Relaxed structures: Pnma SnS(100) on Pnma GeSe(100)

1 cell of SnS(100) on 1 of GeSe(100), with [010] along [010]; the film is strained by +3.3% and −4.5% in the plane and +0.6% along its normal. The learned potential PET-MAD placed the film on the substrate, for up to three pairs of terminations. DFT then relaxed up to 6 Å on each side of the interface, with the rest of the substrate held and the rest of the film rigid, and the same atoms of each slab alone.

The slab of Pnma GeSe(100) alone (10 Ge and 10 Se atoms), relaxed in r2SCAN+rVV10:
20
Lattice="3.7854 0 0 0 4.5711 0 0 0 38.4" pbc="T T F"
Ge 2.833 2.819 6.851
Se 0.943 4.536 7.063
Se 2.837 2.262 9.324
Ge 0.944 0.552 9.539
Ge 2.839 4.04 12.367
Se 0.946 2.337 12.635
Se 2.839 0.052 14.863
Ge 0.946 1.754 15.131
Ge 2.839 2.817 17.819
Se 0.946 4.519 18.087
Se 2.839 2.234 20.315
Ge 0.946 0.531 20.583
Ge 2.839 4.04 23.271
Se 0.946 2.337 23.539
Se 2.839 0.052 25.768
Ge 0.946 1.754 26.035
Ge 2.865 2.816 28.836
Se 0.972 4.537 29.051
Se 2.866 2.243 31.319
Ge 0.974 0.526 31.518
